Relaxed structures from a DFT study of the aqueous cleavage of the Si-Si bond of SiH(SiH3)(OH)-SiH3 (a cluster model of silicon) by F⁻; 3 further explicit waters

They can include metastable forms and fragments. Learned potentials proposed many of the starting structures.

The reactants' complex (1 F, 14 H, 4 O and 3 Si atoms, charge -1, singlet), relaxed in B3LYP-D4 in a continuum of water:
22
pbc="F F F"
O 0.031 -1.349 -1.061
Si 1.363 -0.378 -0.86
Si 2.818 -1.188 0.807
Si 0.764 1.85 -0.381
F -1.691 -1.248 0.753
O -3.105 0.637 -0.349
O -1.917 -0.152 -2.779
O -0.763 -0.27 2.989
H -0.659 -1.347 -0.311
H 2.094 -0.399 -2.157
H 3.232 -2.591 0.528
H 2.176 -1.154 2.148
H 4.042 -0.342 0.857
H 1.991 2.685 -0.269
H -0.102 2.431 -1.442
H 0.032 1.936 0.912
H -2.758 1.481 -0.023
H -2.406 0.219 -2.01
H -1.189 -0.642 -2.345
H -2.578 -0.062 0.13
H -0.268 0.521 2.732
H -1.105 -0.638 2.13

The products' complex (1 F, 14 H, 4 O and 3 Si atoms, charge -1, singlet), relaxed in B3LYP-D4 in a continuum of water:
22
pbc="F F F"
O -1.25 -0.815 0.411
Si -1.454 0.19 1.621
Si -1.266 2.465 1.014
Si 2.42 0.636 -0.006
F -2.984 0.07 2.244
O -1.188 -0.12 -2.12
O 0.72 -2.175 -2.473
O 0.609 -2.663 0.295
H 1.753 0.329 1.281
H -0.608 -0.12 2.812
H 0.13 2.806 0.623
H -2.144 2.782 -0.148
H -1.649 3.375 2.13
H 3.217 1.88 0.144
H 1.409 0.83 -1.069
H 3.325 -0.481 -0.374
H -0.12 -1.975 0.396
H -1.234 -0.341 -1.137
H -0.7 0.716 -2.162
H 0.066 -1.441 -2.467
H 0.19 -3.509 0.51
H 0.758 -2.439 -1.526

An intermediate (1 F, 14 H, 4 O and 3 Si atoms, charge -1, singlet), relaxed in B3LYP-D4 in a continuum of water:
22
pbc="F F F"
O -0.21 1.721 -1.091
Si -0.805 0.21 -0.321
Si -3.103 0.444 -0.76
Si -0.112 0.659 1.884
F -1.304 -1.506 0.421
O 2.473 1.485 -0.9
O 3.088 -1.096 0.089
O 0.948 -2.912 0.532
H -0.544 2.544 -0.704
H 0.028 -0.585 -1.256
H -3.574 -0.562 -1.758
H -3.922 0.232 0.468
H -3.482 1.784 -1.3
H 0.493 2.012 2.067
H 0.887 -0.328 2.385
H -1.272 0.588 2.821
H 1.497 1.64 -1.019
H 2.848 1.554 -1.79
H 2.776 -0.233 -0.261
H 2.289 -1.655 0.205
H 0.924 -3.552 -0.194
H 0.078 -2.442 0.484

An intermediate (1 F, 14 H, 4 O and 3 Si atoms, charge -1, singlet), relaxed in B3LYP-D4 in a continuum of water:
22
pbc="F F F"
O 1.549 -0.101 0.709
Si 1.954 0.397 -0.792
Si 1.163 -1.016 -2.496
Si -0.809 -2.236 0.73
F 1.256 1.866 -1.057
O 0.343 1.69 2.463
O -1.651 2.268 -1.159
O -2.134 1.163 1.345
H 0.784 -0.83 0.753
H 3.405 0.69 -0.831
H -0.317 -0.961 -2.578
H 1.601 -2.414 -2.257
H 1.728 -0.555 -3.794
H -1.078 -3.125 -0.474
H -2.206 -1.625 0.84
H -0.967 -3.283 1.822
H 0.453 1.371 3.372
H 0.863 1.064 1.908
H -0.684 2.212 -1.228
H -1.849 1.876 -0.275
H -2.123 0.2 1.193
H -1.28 1.348 1.806
